Relaxed point defects in Be2Si2As3P (C2)

Each is one defect in a periodic cell, named by the atoms that it adds and removes. Nearby atoms may have rearranged, and its site needn't be the most stable one. Unless it was free, the lattice is the bulk crystal's, which may come from another functional.

Be in place of one P atom (As18Be13P5Si12, charge -3), loosely relaxed in r2SCAN:
48
Lattice="-3.5327 7.9245 -4.717 3.5327 7.9245 4.717 4.7008 0 -9.4464" pbc="T T T"
As 2.311 9.291 -10.592
As 2.321 4.013 -10.494
Be 0.545 7.957 -10.084
As 4.671 11.853 -9.462
As 4.689 6.524 -9.445
Be 2.922 10.54 -8.825
Be 2.942 5.286 -8.742
As 1.195 6.662 -8.37
Si 5.254 7.971 -7.663
Si 5.246 13.25 -7.655
Si 5.109 2.861 -7.608
Be 3.527 4.111 -7.092
P 3.526 9.331 -7.09
P 3.528 14.631 -7.091
Si 1.946 2.862 -6.571
Si 1.8 7.97 -6.516
Si 1.809 13.252 -6.524
As 5.856 6.662 -5.809
As -0.022 9.287 -5.826
Be 4.11 5.285 -5.439
Be -1.77 7.916 -5.37
Be 4.129 10.54 -5.355
As 2.296 1.292 -4.76
As 2.362 6.522 -4.734
As 2.381 11.853 -4.717
Be 0.585 5.251 -4.097
Be 6.505 7.958 -4.096
Be 0.616 10.581 -4.08
As 4.732 4.013 -3.682
As -1.135 6.629 -3.613
As 4.74 9.293 -3.587
As -1.127 11.889 -3.633
Si 2.902 2.694 -2.975
Si 2.898 7.998 -2.964
Si 2.92 13.28 -2.902
P 1.175 4.045 -2.367
P 1.178 9.35 -2.367
P 1.175 14.619 -2.366
Si -0.551 2.694 -1.756
Si -0.545 8.002 -1.77
Si -0.57 13.279 -1.831
As 3.485 6.627 -1.118
As 3.48 11.888 -1.102
Be 1.736 10.581 -0.653
Be 1.763 5.251 -0.637
As 0.056 1.292 0.028
Be 4.121 7.915 0.637
As 2.375 9.289 1.094

Be in place of one P atom (As18Be13P5Si12, charge -2, atomic moments summing to 0.5 μB), relaxed in r2SCAN:
48
Lattice="-3.5327 7.9245 -4.717 3.5327 7.9245 4.717 4.7008 0 -9.4464" pbc="T T T"
As 2.324 9.267 -10.575
As 2.355 4.031 -10.442
Be 0.549 7.942 -10.089
As 4.669 11.845 -9.433
Be 2.907 10.556 -8.824
Be 2.994 5.364 -8.631
As 1.202 6.677 -8.351
Si 5.269 8.016 -7.668
Si 5.188 2.772 -7.634
Si 5.26 13.26 -7.626
Be 3.526 3.962 -7.089
P 3.526 9.357 -7.09
P 3.526 14.625 -7.09
Si 1.792 13.259 -6.552
Si 1.865 2.772 -6.545
Si 1.783 8.016 -6.512
As 5.85 6.678 -5.83
As -0.039 9.316 -5.83
Be 4.058 5.365 -5.549
Be -1.764 7.912 -5.38
Be 4.145 10.555 -5.356
As 2.299 1.263 -4.741
As 2.33 6.554 -4.745
As 2.383 11.844 -4.745
Be 0.576 5.252 -4.106
Be 6.503 7.943 -4.091
Be 0.625 10.58 -4.08
As 4.698 4.033 -3.737
As -1.135 6.628 -3.62
As 4.729 9.267 -3.604
As -1.108 11.889 -3.619
Si 2.894 2.708 -2.983
Si 2.893 7.985 -2.955
Si 2.917 13.275 -2.93
P 1.176 4.059 -2.367
P 1.176 9.343 -2.366
P 1.175 14.611 -2.366
Si -0.541 2.708 -1.75
Si -0.542 7.985 -1.778
Si -0.565 13.274 -1.802
As 3.486 6.629 -1.113
As 3.459 11.888 -1.115
Be 1.726 10.58 -0.652
Be 1.776 5.252 -0.628
As 0.053 1.264 0.008
As 0.022 6.553 0.012
Be 4.115 7.911 0.647
As 2.391 9.316 1.097

Be in place of one As atom (As17Be13P6Si12, charge +1), loosely relaxed in r2SCAN:
48
Lattice="-3.5327 7.9245 -4.717 3.5327 7.9245 4.717 4.7008 0 -9.4464" pbc="T T T"
As 2.339 3.976 -10.545
As 2.329 9.293 -10.456
Be 0.591 7.938 -10.052
Be 2.966 5.26 -8.806
Be 2.957 10.579 -8.762
As 1.222 6.639 -8.348
Si 5.252 8.03 -7.685
Si 5.26 13.256 -7.658
Si 5.233 2.616 -7.605
P 3.55 4.084 -7.071
P 3.52 9.354 -7.063
P 3.55 14.619 -7.033
Si 1.818 2.755 -6.489
Si 1.784 7.996 -6.515
Si 1.778 13.276 -6.493
As -0.053 4.021 -5.824
As 5.901 6.718 -5.837
As -0.09 9.331 -5.826
Be -1.594 7.757 -5.497
Be 4.123 5.298 -5.351
Be 4.128 10.572 -5.378
As 2.347 1.29 -4.726
As 2.351 6.577 -4.727
As 2.349 11.833 -4.725
Be 0.58 5.3 -4.1
Be 0.571 10.573 -4.071
Be 6.297 7.762 -3.953
As 4.755 4.021 -3.624
As -1.205 6.715 -3.613
As 4.785 9.327 -3.624
Si 2.882 2.754 -2.965
Si 2.924 13.274 -2.957
Si 2.912 7.994 -2.935
P 1.152 4.084 -2.382
P 1.181 9.357 -2.386
P 1.151 14.616 -2.415
Si -0.531 2.617 -1.844
Si -0.55 8.03 -1.769
Si -0.564 13.258 -1.795
As 3.478 6.638 -1.103
Be 1.743 10.581 -0.687
Be 1.732 5.261 -0.647
Be 0.013 1.6 -0.005
As -0.002 6.559 -0.004
As -0.002 11.845 -0.004
Be 4.108 7.934 0.604
As 2.374 9.294 1.007
As 2.36 3.978 1.093

Be in place of one As atom (As17Be13P6Si12, charge -1), relaxed in r2SCAN:
48
Lattice="-3.5327 7.9245 -4.717 3.5327 7.9245 4.717 4.7008 0 -9.4464" pbc="T T T"
As 2.322 4.003 -10.534
As 2.317 9.341 -10.544
Be 0.589 7.954 -10.09
As 4.693 6.586 -9.451
Be 4.671 1.498 -9.441
As 4.692 11.859 -9.445
Be 2.935 5.297 -8.792
Be 2.943 10.571 -8.79
As 1.177 6.664 -8.339
Si 5.182 2.682 -7.735
Si 5.242 8.025 -7.653
Si 5.273 13.264 -7.633
P 3.533 4.119 -7.058
P 3.48 9.358 -7.06
P 3.553 14.624 -7.079
Si 1.826 2.751 -6.53
Si 1.701 8.027 -6.488
Si 1.811 13.283 -6.508
As -0.049 4.008 -5.834
As 5.842 6.648 -5.826
As -0.241 9.285 -5.776
Be 4.092 5.305 -5.356
Be 4.136 10.566 -5.359
Be -2.059 7.817 -5.297
As 2.342 1.308 -4.728
As 2.342 6.594 -4.728
As 2.342 11.826 -4.723
Be 6.745 7.81 -4.155
Be 0.593 5.304 -4.094
Be 0.55 10.565 -4.089
As 4.927 9.282 -3.675
As 4.736 4.009 -3.617
As -1.157 6.651 -3.627
Si 2.981 8.025 -2.966
Si 2.862 2.749 -2.924
Si 2.871 13.284 -2.939
P 1.153 4.115 -2.394
P 1.206 9.358 -2.388
P 1.127 14.626 -2.372
Si -0.56 8.026 -1.799
Si -0.588 13.26 -1.817
Si -0.496 2.68 -1.716
As 3.507 6.666 -1.112
Be 1.75 5.295 -0.661
Be 1.74 10.574 -0.659
Be 4.095 7.956 0.639
As 2.363 4.003 1.081
As 2.366 9.34 1.093

Be in place of one Si atom (As18Be13P6Si11, charge -2), relaxed in r2SCAN:
48
Lattice="-3.5327 7.9245 -4.717 3.5327 7.9245 4.717 4.7008 0 -9.4464" pbc="T T T"
As 2.279 9.351 -10.624
As 2.324 4.001 -10.543
Be 0.612 7.959 -10.093
As 4.685 11.855 -9.458
As 4.742 1.34 -9.363
Be 2.946 5.263 -8.756
Be 2.934 10.521 -8.837
As 1.209 6.657 -8.353
Be 5.243 2.732 -7.651
Si 5.256 7.988 -7.659
Si 5.259 13.28 -7.663
P 3.577 4.025 -7.102
P 3.528 9.346 -7.084
P 3.534 14.64 -7.09
Si 1.836 2.769 -6.525
Si 1.788 8.007 -6.51
Si 1.807 13.286 -6.52
As -0.05 4.002 -5.819
As 5.841 6.636 -5.825
As -0.05 9.296 -5.808
Be 4.088 5.264 -5.411
Be -1.822 7.944 -5.354
Be 4.119 10.569 -5.368
As 2.349 1.293 -4.736
As 2.352 6.57 -4.718
As 2.357 11.849 -4.724
Be 0.585 5.284 -4.069
Be 6.525 7.946 -4.119
Be 0.563 10.612 -4.062
As 4.747 4 -3.637
As -1.138 6.658 -3.611
As 4.759 9.295 -3.621
Si 2.9 2.719 -2.936
Si 2.905 8.018 -2.932
Si 2.902 13.297 -2.932
P 1.167 4.058 -2.353
P 1.161 9.348 -2.361
P 1.169 14.634 -2.355
Si -0.573 13.254 -1.851
Si -0.606 8.032 -1.754
Si -0.534 2.666 -1.739
As 3.491 6.642 -1.106
Be 1.777 5.253 -0.606
Be 1.743 10.571 -0.647
As 0.002 6.556 -0.003
Be 4.129 7.93 0.637
As 2.313 3.946 1.122
As 2.388 9.294 1.096

Si in place of one Be atom (As18Be11P6Si13, charge +2), loosely relaxed in r2SCAN:
48
Lattice="-3.5327 7.9245 -4.717 3.5327 7.9245 4.717 4.7008 0 -9.4464" pbc="T T T"
As 2.384 9.357 -10.572
As 2.311 3.99 -10.543
Si 0.582 7.936 -10.073
Be 2.983 5.26 -8.836
Be 2.95 10.594 -8.754
As 1.237 6.585 -8.262
Si 5.236 2.749 -7.718
Si 5.265 7.998 -7.658
Si 5.307 13.252 -7.669
P 3.524 4.077 -7.087
P 3.536 9.35 -7.092
P 3.511 14.59 -7.146
Si 1.779 2.743 -6.573
Si 1.814 8.041 -6.468
Si 1.752 13.264 -6.488
As -0.048 4.007 -5.814
As 5.836 6.646 -5.822
As -0.051 9.284 -5.807
Be 4.103 5.297 -5.375
Be -1.779 7.922 -5.369
Be 4.108 10.566 -5.382
As 2.27 1.334 -4.706
As 2.352 6.56 -4.721
As 2.348 11.828 -4.73
Be 0.603 5.284 -4.084
Be 6.472 7.956 -4.117
Be 0.589 10.559 -4.072
As 4.746 4.019 -3.641
As -1.13 6.646 -3.641
As 4.738 9.283 -3.649
Si 2.927 2.748 -2.889
Si 2.904 8.001 -2.939
Si 2.848 13.254 -2.934
P 1.171 4.067 -2.371
P 1.177 9.349 -2.365
P 1.163 14.63 -2.355
Si -0.548 2.71 -1.798
Si -0.513 7.959 -1.804
Si -0.568 13.285 -1.789
As 3.473 6.648 -1.102
Be 1.753 5.273 -0.651
Be 1.754 10.557 -0.649
As 0.002 1.273 -0.015
As 0.007 6.558 0.003
As -0.001 11.844 -0.01
Be 4.092 7.885 0.651
As 2.403 4.005 1.09
As 2.396 9.289 1.088

As in place of one Si atom (As37Be24P12Si23, charge +1), relaxed in r2SCAN:
96
Lattice="-1.1823 7.9245 -9.4402 11.7661 -5.283 -0.0124 -7.0654 -5.283 -9.434" pbc="T T T"
As 0.024 -1.279 -17.796
As -5.85 1.353 -17.787
P 2.338 -3.866 -16.523
P -3.542 -1.216 -16.519
Si -5.253 2.698 -15.958
Si 0.579 0.059 -15.946
As 4.669 -1.322 -15.194
As -1.239 1.374 -15.248
Be 2.901 -2.659 -14.807
Be -2.958 -0.007 -14.803
As 1.168 -1.361 -14.161
As -4.715 1.275 -14.153
Be -0.586 -2.641 -13.519
Be -6.468 -0.002 -13.512
Be 5.306 0.026 -13.502
Be -0.586 2.642 -13.511
As 3.569 -3.925 -13.071
As -2.317 -1.281 -13.067
As 3.563 1.363 -13.067
As -2.32 4 -13.066
Si 1.714 -5.203 -12.381
Si -4.156 -2.57 -12.376
Si 1.721 0.078 -12.369
Si -4.162 2.72 -12.365
P -0.012 -3.853 -11.802
P -5.888 -1.217 -11.798
P 5.87 -1.216 -11.804
P -0.009 1.427 -11.799
Si 4.128 -7.83 -11.266
Si -1.738 -5.213 -11.237
Si 4.131 -2.563 -11.237
Si -1.742 0.077 -11.233
Si 4.14 2.723 -11.232
Si -1.741 5.355 -11.231
As 2.295 -6.555 -10.54
As -3.575 -3.919 -10.539
As 2.296 -1.272 -10.533
As -3.575 1.372 -10.526
As 8.19 1.367 -10.549
As 2.297 4.006 -10.537
Be 0.568 -7.923 -10.09
Be -5.281 -5.296 -10.087
Be 6.447 -5.263 -10.112
Be 0.572 -2.643 -10.085
Be 6.457 0.004 -10.088
Be 0.573 2.64 -10.083
As 4.672 -9.343 -9.514
As 4.699 1.277 -9.453
As -1.185 -6.646 -9.444
As 4.701 -3.997 -9.448
As -1.187 -1.357 -9.439
As -1.181 3.92 -9.442
Be 2.947 -5.268 -8.822
Be -2.915 -2.67 -8.798
Be 2.948 0.003 -8.798
Be -2.932 2.649 -8.791
Be 8.804 2.628 -8.789
Be 2.952 5.278 -8.803
As 7.099 -1.281 -8.359
As -4.596 -1.239 -8.377
As 1.215 1.36 -8.351
As 1.215 -3.92 -8.346
As 5.258 -7.852 -7.66
Si -0.622 -5.212 -7.656
Si 5.256 -2.557 -7.658
Si 5.249 2.713 -7.66
Si -0.625 0.08 -7.647
Si -0.628 5.353 -7.649
P 3.469 -6.453 -7.067
P -2.351 -3.862 -7.073
P 3.524 -1.213 -7.085
P -2.354 1.435 -7.077
Si 7.682 -5.186 -6.499
Si 1.791 -2.56 -6.514
Si 7.661 0.075 -6.519
Si 1.791 2.716 -6.515
As 5.832 -3.911 -5.821
As -0.051 -1.276 -5.815
As 5.83 1.371 -5.821
As -0.045 4.009 -5.814
Be -1.771 -2.643 -5.359
Be 9.992 -2.632 -5.373
Be 4.107 0.002 -5.371
Be 4.113 -5.272 -5.346
As 8.239 -6.646 -4.732
As 2.341 -4.002 -4.726
As 8.231 -1.362 -4.735
As 2.35 1.277 -4.728
Be 6.481 -2.637 -4.081
Be 0.603 -0.001 -4.082
As 4.746 -1.28 -3.64
As -1.135 1.351 -3.636
Si 8.785 -5.203 -2.937
Si 2.913 -2.566 -2.932
P 7.055 -3.855 -2.369
P 1.172 -1.218 -2.367

P in place of one Si atom (As36Be24P13Si23, charge +1), relaxed in r2SCAN:
96
Lattice="-1.1823 7.9245 -9.4402 11.7661 -5.283 -0.0124 -7.0654 -5.283 -9.434" pbc="T T T"
As 0.025 -1.28 -17.798
As -5.848 1.351 -17.787
P 2.339 -3.864 -16.52
P -3.541 -1.215 -16.519
Si 0.599 0.051 -15.953
Si -5.261 2.713 -15.968
As 4.646 -1.27 -15.26
As -1.218 1.375 -15.253
Be 2.902 -2.643 -14.815
Be -2.954 0.002 -14.808
As 1.164 -1.361 -14.157
As -4.72 1.286 -14.162
Be -0.592 -2.639 -13.517
Be -6.468 0.001 -13.517
Be 5.3 0.031 -13.519
Be -0.584 2.643 -13.508
As 3.575 -3.912 -13.08
As -2.322 -1.275 -13.067
As 3.562 1.365 -13.064
As -2.322 3.996 -13.061
Si 1.717 -5.193 -12.388
Si -4.157 -2.569 -12.375
Si 1.719 0.08 -12.366
Si -4.167 2.716 -12.361
P -0.012 -3.849 -11.801
P -5.886 -1.211 -11.8
P 5.868 -1.21 -11.815
P -0.011 1.426 -11.795
Si 4.135 -7.819 -11.251
Si -1.736 -5.213 -11.237
Si 4.131 -2.557 -11.237
Si -1.743 0.074 -11.228
Si 4.141 2.724 -11.229
Si -1.739 5.355 -11.228
As 2.296 -6.545 -10.545
As -3.574 -3.92 -10.538
As 2.293 -1.271 -10.53
As -3.578 1.363 -10.518
As 8.201 1.375 -10.539
As 2.297 4.004 -10.534
Be 0.572 -7.918 -10.09
Be -5.285 -5.286 -10.074
Be 6.441 -5.274 -10.104
Be 0.57 -2.647 -10.077
Be 6.461 0.009 -10.093
Be 0.573 2.638 -10.08
As 4.706 -3.993 -9.451
As 4.7 1.277 -9.452
As 4.694 -9.283 -9.446
As -1.183 -6.644 -9.443
As -1.199 -1.363 -9.431
As -1.181 3.918 -9.441
Be 2.969 -5.281 -8.82
Be -2.934 -2.672 -8.792
Be 2.948 0.004 -8.796
Be -2.933 2.646 -8.787
Be 8.817 2.642 -8.779
Be 2.954 5.279 -8.803
As 7.099 -1.281 -8.36
As 1.231 -3.931 -8.342
As -4.667 -1.283 -8.348
As 1.211 1.357 -8.347
P 5.255 -7.847 -7.656
Si -0.615 -5.211 -7.655
Si 5.256 -2.557 -7.657
Si 5.249 2.713 -7.659
Si -0.631 0.075 -7.643
Si -0.629 5.353 -7.649
P 3.545 -6.515 -7.093
P -2.348 -3.862 -7.073
P 3.523 -1.213 -7.083
P -2.366 1.421 -7.073
Si 7.667 -5.201 -6.492
Si 1.792 -2.563 -6.51
Si 7.663 0.076 -6.521
Si 1.791 2.716 -6.514
As 5.83 -3.908 -5.816
As -0.051 -1.279 -5.811
As 5.831 1.371 -5.82
As -0.049 4.004 -5.815
Be 4.122 -5.282 -5.357
Be -1.772 -2.646 -5.356
Be 9.989 -2.64 -5.366
Be 4.107 0.003 -5.37
As 8.242 -6.645 -4.723
As 2.347 -4.008 -4.727
As 8.23 -1.36 -4.734
As 2.349 1.277 -4.727
Be 6.482 -2.635 -4.077
Be 0.604 -0.003 -4.077
As 4.747 -1.279 -3.638
As -1.128 1.353 -3.618
Si 8.79 -5.201 -2.928
Si 2.915 -2.566 -2.928
P 7.057 -3.854 -2.367
P 1.172 -1.215 -2.358
